Relaxed crystal structures

Pb2Sb2O7 (Fd-3m), relaxed in r2SCAN:
{"group": "Fd-3m", "origin": 2, "cell": {"a": 10.714}, "sites": [["Pb", "16c", 0, 0, 0], ["Sb", "16d", 0.5, 0.5, 0.5], ["O", "8a", 0.125, 0.125, 0.125], ["O", "48f", 0.4346, 0.125, 0.125]]}

Y2Ge2O7 (Fd-3m), relaxed in LDA:
{"group": "Fd-3m", "origin": 2, "cell": {"a": 9.82}, "sites": [["Y", "16c", 0, 0, 0], ["Ge", "16d", 0.5, 0.5, 0.5], ["O", "8a", 0.125, 0.125, 0.125], ["O", "48f", 0.4222, 0.125, 0.125]]}

Lu2Ge2O7 (Fd-3m), relaxed in LDA:
{"group": "Fd-3m", "origin": 2, "cell": {"a": 9.722}, "sites": [["Lu", "16c", 0, 0, 0], ["Ge", "16d", 0.5, 0.5, 0.5], ["O", "8a", 0.125, 0.125, 0.125], ["O", "48f", 0.4203, 0.125, 0.125]]}

La2Pt2O7 (Fd-3m), relaxed in LDA:
{"group": "Fd-3m", "origin": 2, "cell": {"a": 10.394}, "sites": [["La", "16c", 0, 0, 0], ["Pt", "16d", 0.5, 0.5, 0.5], ["O", "8a", 0.125, 0.125, 0.125], ["O", "48f", 0.4181, 0.125, 0.125]]}
